Relaxed surfaces of PbSi2Al2O8 (P-3)

Miller indices refer to the conventional cell with roughly a = 5.2 Å, c = 7.6 Å. A slab's termination, or an adsorbate's site, needn't be the most stable one. Unless it was free, the lattice is the bulk crystal's, which may come from another functional.

A (01-11) slab (12 Al, 48 O, 6 Pb and 12 Si atoms), relaxed in r2SCAN:
78
Lattice="5.2243 0 0 0 17.7179 0 0 0 25.1825" pbc="T T F"
O 4.332 6.241 7.23
O 1.493 14.908 7.258
Al 0.028 14.153 7.6
O 2.693 3.522 7.679
O 4.039 15.332 7.799
Al 3.141 5.146 7.927
O 5.098 12.523 7.9
O 2.891 0.914 8.17
O 0.618 10.005 8.219
O 1.699 6.053 8.292
Si 0.116 6.231 8.5
Si 2.571 15.017 8.459
Pb 4.861 0.052 8.621
Si 2.431 2.332 8.737
Pb 2.401 8.892 8.791
Si 5.196 11.272 8.929
O 0.841 2.327 9.202
O 4.57 4.915 9.224
O 2.672 13.63 9.239
O 5.127 7.513 9.454
O 3.669 10.99 9.516
O 2.169 16.203 9.465
Al 4.942 3.383 10.032
O 3.34 2.656 10.103
O 0.907 11.688 10.234
Al 2.59 12.223 10.19
O 4.191 17.382 11.037
Al 2.613 16.555 11.097
Al 0.132 7.763 11.155
O 1.674 8.651 11.183
O 0.305 3.629 11.665
O 1.504 0.048 11.756
O 0.074 6.254 11.949
O 4.213 8.879 11.885
O 3.099 12.493 11.866
O 2.656 15.124 12.031
Si 0.001 17.44 12.316
Pb 2.568 2.267 12.51
Si 2.713 8.608 12.454
Pb 0.073 11.198 12.622
Si 5.149 4.854 12.679
Si 2.636 13.748 12.817
O 5.203 16.063 13.098
O 2.565 7.21 13.189
O 4.767 0.976 13.27
O 3.652 4.586 13.259
O 1.132 13.419 13.373
O 2.322 9.834 13.464
O 0.969 4.804 13.947
Al 2.505 5.7 13.982
Al 0.024 14.632 14.034
O 3.666 13.812 14.099
Al 0.056 1.243 14.945
O 1.739 1.775 14.898
O 4.51 10.813 15.024
Al 2.91 10.084 15.096
O 4.201 2.475 15.622
O 2.711 5.954 15.687
O 0.488 14.986 15.659
O 3.283 8.552 15.904
O 1.784 11.138 15.926
O 5.199 17.554 15.897
Si 2.674 2.19 16.205
Pb 0.249 4.574 16.34
Si 0.195 11.141 16.39
Pb 2.986 13.417 16.509
Si 2.509 7.243 16.635
Si 0.077 16.164 16.67
O 0.927 7.428 16.844
O 2.023 3.454 16.917
O 4.965 12.564 16.95
O 2.772 0.937 17.233
Al 4.707 8.33 17.206
O 3.831 15.845 17.324
O 5.148 9.957 17.453
Al 2.619 17.025 17.529
O 3.517 7.237 17.905
O 1.153 16.269 17.873

A (0001) slab (8 Al, 32 O, 4 Pb and 8 Si atoms), relaxed in r2SCAN:
52
Lattice="5.2243 0 0 0 9.0487 0 0 0 29.653" pbc="T T F"
Pb 5.15 8.989 7.716
O 3.721 2.637 8.697
O 3.839 6.662 8.678
O 3.095 0.027 8.797
O 0.928 1.763 8.796
O 0.477 4.431 8.764
O 1.193 7.286 8.78
Si 5.158 3.027 9.313
Al 2.571 1.607 9.444
Al 0.077 5.989 9.378
Si 2.705 7.568 9.367
O 5.171 2.979 10.909
O 2.675 7.533 10.943
O 2.556 1.515 11.138
O 0.049 6.057 11.093
Al 5.192 3.016 12.607
Al 2.642 7.534 12.65
Si 2.578 1.508 12.723
Si 0.028 6.038 12.679
O 2.132 0.042 13.304
O 4.07 1.842 13.301
O 1.545 2.634 13.305
O 4.739 4.594 13.256
O 1.528 6.321 13.282
O 4.248 7.186 13.285
Pb 5.221 0.022 14.843
Pb 2.615 4.502 14.81
O 1.068 1.89 16.348
O 0.48 4.482 16.349
O 3.767 2.682 16.352
O 3.588 6.388 16.368
O 1.084 7.252 16.371
O 3.097 8.98 16.397
Si 0.034 3.016 16.93
Al 2.645 1.508 17.046
Al 5.195 6.039 17.003
Si 2.584 7.536 16.975
O 0.056 3.01 18.515
O 2.563 7.516 18.561
O 2.665 1.545 18.744
O 5.161 6.04 18.71
Al 0.041 2.917 20.209
Si 2.679 1.497 20.34
Si 5.131 6.006 20.286
Al 2.535 7.584 20.275
O 2.135 0.094 20.889
O 1.684 2.761 20.857
O 4.742 4.497 20.856
O 1.419 6.287 20.873
O 4.116 1.887 20.956
O 3.998 6.911 20.975
Pb 2.687 4.584 21.937

A (12-33) slab (16 Al, 64 O, 8 Pb and 16 Si atoms), relaxed in r2SCAN with the first 50 atoms held:
104
Lattice="9.2361 0 0 1.4775 13.743 0 0 0 27.7113" pbc="T T F"
Al 4.771 3.459 11.444
O 9.173 0.357 11.498
O 7.494 11.11 11.546
O 4.855 11.417 11.491
O 10.346 11.469 11.465
Pb 2.955 9.612 11.728
O 7.653 8.114 11.911
Al 8.898 2.022 12.013
O 4.495 5.124 11.959
O 1.055 7.808 11.965
O 4.8 7.755 11.991
Si 6.186 11.251 12.431
Si 10.438 12.78 12.443
O 1.11 2.532 12.883
O 4.855 2.48 12.909
O 1.415 5.163 12.916
Al 6.248 8.265 12.862
O 7.494 2.173 12.964
Pb 2.955 0.675 13.147
O 9.13 12.92 13.329
Al 1.14 6.828 13.431
O 5.973 9.93 13.377
O 2.533 12.614 13.384
O 6.278 12.561 13.41
Si 6.186 2.314 13.85
Si 1.202 3.843 13.862
O 2.587 7.338 14.302
O 6.333 7.286 14.328
O 2.892 9.969 14.334
Al 7.726 13.071 14.28
O 8.971 6.979 14.382
Pb 4.433 5.481 14.565
O 9.13 3.983 14.747
O 5.973 0.994 14.795
O 6.278 3.624 14.828
O 2.533 3.677 14.802
Al 2.617 11.634 14.849
Si 7.664 7.12 15.268
Si 2.679 8.649 15.28
Al 7.726 4.134 15.699
O 4.065 12.144 15.72
O 7.81 12.092 15.746
O 2.892 1.032 15.753
O 10.449 11.785 15.801
Pb 5.91 10.287 15.983
O 7.451 5.8 16.214
O 7.756 8.43 16.246
O 4.01 8.483 16.22
O 1.372 8.789 16.166
Al 2.617 2.698 16.267
O 7.443 13.368 7.385
O 4.214 1.827 8.449
Al 5.695 0.985 8.458
O 7.231 1.835 8.628
Si 7.287 12.304 8.584
O 7.716 4.501 8.713
O 1.567 2.054 8.812
O 5.858 11.543 8.776
Pb 0.085 0.481 9.011
O 8.661 11.612 8.993
Si 2.989 1.754 9.489
Si 7.442 3.154 9.564
Al 7.354 5.925 9.556
O 6.935 13.483 9.828
O 5.811 6.405 9.978
O 8.802 6.652 10.095
O 9.307 9.272 10.142
Al 5.343 12.562 10.119
O 2.835 0.24 10.214
O 3.143 6.588 10.243
Pb 1.659 4.936 10.351
O 8.727 2.853 10.504
O 6.147 3.393 10.463
Al 8.907 10.893 10.551
O 3.293 2.883 10.664
Si 4.547 6.476 10.99
Si 8.974 8 11.028
Si 9.128 11.9 16.683
Si 4.318 13.424 16.721
O 4.095 3.274 17.047
O 1.24 2.763 17.248
O 7.897 3.304 17.207
Al 9.194 9.007 17.16
Pb 5.729 1.221 17.361
O 4.553 5.916 17.497
O 5.723 13.311 17.468
Al 3.522 7.338 17.592
O 8.795 10.628 17.569
O 9.3 13.248 17.616
O 3.054 13.494 17.734
O 1.931 6.416 17.884
Si 9.182 3.003 18.147
Al 0.034 0.231 18.155
Si 4.398 4.402 18.223
Pb 7.302 5.675 18.7
O 9.44 8.287 18.719
O 5.82 4.103 18.9
O 3.007 8.356 18.936
O 8.908 1.655 18.999
O 9.393 4.322 19.083
Si 1.578 7.596 19.127
O 3.173 4.329 19.262
Al 1.693 5.171 19.254
O 1.422 6.532 20.326

A (10-10) slab (12 Al, 48 O, 6 Pb and 12 Si atoms), relaxed in r2SCAN with the first 32 atoms held:
78
Lattice="7.6165 0 0 0 10.4486 0 0 0 27.9931" pbc="T T F"
O 6.077 0.479 11.678
Pb 0 2.612 11.734
O 6.077 5.703 11.678
Pb 0 7.836 11.734
O 1.539 4.745 11.79
O 1.539 9.97 11.79
Si 2.126 0 13.242
O 3.712 0 13.242
Al 5.415 0 13.242
Si 2.126 5.224 13.242
O 3.712 5.224 13.242
Al 5.415 5.224 13.242
O 1.539 1.497 13.554
O 6.077 3.63 13.61
O 1.539 6.721 13.554
O 6.077 8.855 13.61
O 6.077 1.115 14.439
O 1.539 4.206 14.383
O 6.077 6.339 14.439
O 1.539 9.43 14.383
Al 2.202 2.612 14.751
O 3.905 2.612 14.751
Si 5.49 2.612 14.751
Al 2.202 7.836 14.751
O 3.905 7.836 14.751
Si 5.49 7.836 14.751
O 6.077 3.091 16.203
O 6.077 8.315 16.203
Pb 0 0 16.259
O 1.539 2.133 16.315
Pb 0 5.224 16.259
O 1.539 7.357 16.315
Pb 7.606 10.426 7.203
O 0.721 8.176 7.309
O 0.901 1.991 7.523
O 3.381 2.571 8.297
O 3.288 7.889 8.289
Si 1.696 8.118 8.548
Si 1.788 2.72 8.62
O 1.499 4.256 9.04
O 5.946 0.937 9.104
O 5.875 6.234 9.128
O 1.509 9.663 9.143
Al 4.678 2.21 9.301
Al 4.581 7.411 9.273
O 1.344 7.06 9.832
O 1.508 1.888 10.083
O 5.35 3.622 10.129
O 5.308 8.831 10.111
Al 2.016 5.439 10.169
Al 2.137 0.285 10.312
O 3.869 0.719 10.317
Si 5.326 5.242 10.275
O 3.772 5.905 10.281
Si 5.353 10.43 10.295
O 3.845 1.932 17.712
Si 2.291 2.595 17.718
O 3.748 7.118 17.676
Al 5.48 7.551 17.681
Si 2.263 7.855 17.698
Al 5.601 2.398 17.824
O 2.266 4.215 17.865
O 6.108 5.948 17.91
O 2.309 9.454 17.882
O 6.273 0.776 18.161
Al 3.035 0.425 18.72
Al 2.938 5.627 18.692
O 1.741 1.602 18.865
O 1.671 6.899 18.889
O 6.108 8.622 18.85
O 6.117 3.58 18.953
Si 5.828 5.117 19.373
Si 5.921 10.167 19.445
O 4.236 5.266 19.697
O 4.329 10.396 19.704
O 6.716 5.845 20.471
O 6.896 10.109 20.684
Pb 0.011 7.859 20.79

A (11-21) slab (10 Al, 40 O, 5 Pb and 10 Si atoms), relaxed in r2SCAN with the first 23 atoms held:
65
Lattice="9.0487 0 0 -4.5244 8.052 0 0 0 26.7118" pbc="T T F"
O 6.4 2.634 11.349
O 2.705 2.665 11.44
Al 3.016 6.817 11.599
Si -3.016 6.888 11.575
O -3.016 5.388 12.089
O 3.016 5.206 12.152
Al 6.032 3.777 12.642
Si 3.016 3.706 12.666
O -2.705 7.929 12.801
O 2.649 7.96 12.892
O 4.468 3.306 13.31
O 4.58 0.083 13.402
Pb 0 1.695 13.356
O 1.875 3.481 13.82
O -1.819 3.513 13.911
Si 1.508 7.736 14.046
Al -1.508 7.664 14.07
O -1.508 6.053 14.623
O 1.508 6.236 14.56
Si -1.508 4.553 15.137
Al 1.508 4.625 15.113
O 6.344 0.724 15.272
O 2.649 0.756 15.363
O 2.409 0.958 6.528
Pb -3.627 7.488 6.45
O 2.389 6.816 7.847
Si 3.001 0.589 8.004
O -2.167 7.042 8.038
O 4.593 0.562 8.318
Al 6.286 0.191 8.689
O 0.138 5.713 8.674
O 7.165 1.596 9.043
Si 1.695 5.8 8.95
O 2.282 1.483 9.134
Al -1.468 5.853 9.215
O 2.28 4.362 9.279
O -2.06 4.249 9.355
Al 1.66 2.881 9.985
Si 7.413 2.852 10.046
O 1.84 7.001 10.212
O -0.04 2.836 10.514
O -1.711 6.975 10.581
O 4.589 7.314 10.994
Pb 4.258 0.91 11.079
Pb 4.791 2.479 15.632
O -0.064 4.127 15.718
O 6.236 4.467 16.131
O 0.04 0.554 16.198
O 2.685 4.441 16.5
Si 1.636 0.537 16.666
Al 7.389 0.508 16.727
O 2.244 7.079 17.433
O -2.464 7.193 17.357
Al -3.056 5.589 17.497
O 6.766 1.906 17.577
O 1.883 1.793 17.669
Si 2.829 5.642 17.762
Al 2.763 3.199 18.023
O 4.386 5.729 18.037
O 4.456 2.827 18.393
Si 6.048 2.801 18.708
O -2.357 4.4 18.673
O 2.136 4.625 18.865
O 6.64 2.431 20.184
Pb -0.897 3.953 20.262

A (11-21) slab (16 Al, 64 O, 8 Pb and 16 Si atoms), relaxed in r2SCAN with the first 24 atoms held:
104
Lattice="9.0487 0 0 -4.5244 8.052 0 0 0 34.1244" pbc="T T F"
Si -1.508 4.553 15.137
Al 1.508 4.625 15.113
O 6.344 0.724 15.272
O 2.649 0.756 15.363
Pb 4.524 2.542 15.827
O -0.056 4.154 15.781
O 0.056 0.931 15.873
O 6.4 4.329 16.29
O 2.705 4.36 16.382
Si 1.508 0.531 16.517
Al 7.541 0.46 16.541
O -3.016 7.083 17.031
O 3.016 6.901 17.093
Si 3.016 5.401 17.608
Al -3.016 5.472 17.583
O 1.819 1.572 17.742
O 7.173 1.603 17.834
O 4.58 1.778 18.344
Pb 0 3.39 18.298
O 4.468 5.001 18.251
O 1.875 5.176 18.761
O -1.819 5.207 18.853
Al 3.016 1.307 19.012
Si 6.032 1.378 18.987
O 2.356 0.976 6.519
Pb -3.685 7.501 6.497
O 2.386 6.863 7.757
Si 3.018 0.602 7.961
O -2.152 7.063 8.037
O 4.608 0.569 8.229
Al 6.282 0.231 8.63
O 0.164 5.699 8.654
Si 1.73 5.834 8.868
O 7.177 1.632 8.959
O 2.359 1.496 9.129
O 2.38 4.415 9.17
Al -1.45 5.854 9.179
O -2.109 4.273 9.301
Si -1.564 2.89 9.936
Al 1.73 2.948 9.881
O 1.88 7.045 10.12
O 0.033 2.918 10.283
O -1.707 6.877 10.612
O 4.636 7.336 11.012
Pb 4.079 0.878 11.164
O 6.715 2.648 11.378
O 2.543 2.692 11.448
Al 3.035 6.848 11.504
Si -3.002 6.844 11.628
O 2.919 5.233 12.066
O 5.946 5.379 12.221
Si 2.967 3.748 12.626
Al 6.065 3.729 12.598
O -2.586 7.977 12.755
O 2.616 7.964 12.835
Pb -0.132 1.766 13.081
O 4.446 3.244 13.141
O 4.578 0.085 13.446
O 1.886 3.505 13.822
O -1.829 3.487 13.929
Si 1.526 7.734 14.041
Al -1.506 7.659 14.106
O -1.502 6.044 14.615
O 1.529 6.237 14.556
O 1.502 7.939 19.509
O -1.529 7.747 19.569
Al 1.506 6.325 20.018
Si -1.526 6.25 20.084
O 6.353 2.445 20.196
O 2.638 2.427 20.302
O -0.054 5.846 20.679
O 0.078 2.688 20.984
Pb 4.657 4.166 21.044
O -2.616 6.02 21.289
O 2.586 6.007 21.37
Si 1.558 2.184 21.499
Al 7.508 2.203 21.527
O 7.627 0.553 21.904
O 1.606 0.699 22.058
Si 3.002 7.14 22.496
Al -3.035 7.136 22.621
O 1.981 3.24 22.677
O 6.858 3.284 22.747
Pb 0.445 5.054 22.961
O 4.413 6.648 23.113
O 1.707 7.106 23.512
O 4.492 3.014 23.841
O -1.88 6.939 24.004
Al 2.795 2.984 24.243
Si 6.088 3.042 24.188
O 6.633 1.659 24.823
Al 5.975 0.078 24.945
O 2.145 1.517 24.954
O 2.165 4.436 24.995
O 6.396 4.3 25.166
Si 2.794 0.098 25.257
O 4.36 0.233 25.471
Al -1.758 5.701 25.494
O -0.083 5.363 25.895
O 2.152 6.921 26.088
Si 1.506 5.33 26.163
O -2.386 7.12 26.368
O 2.168 4.956 27.606
Pb 3.685 6.483 27.627
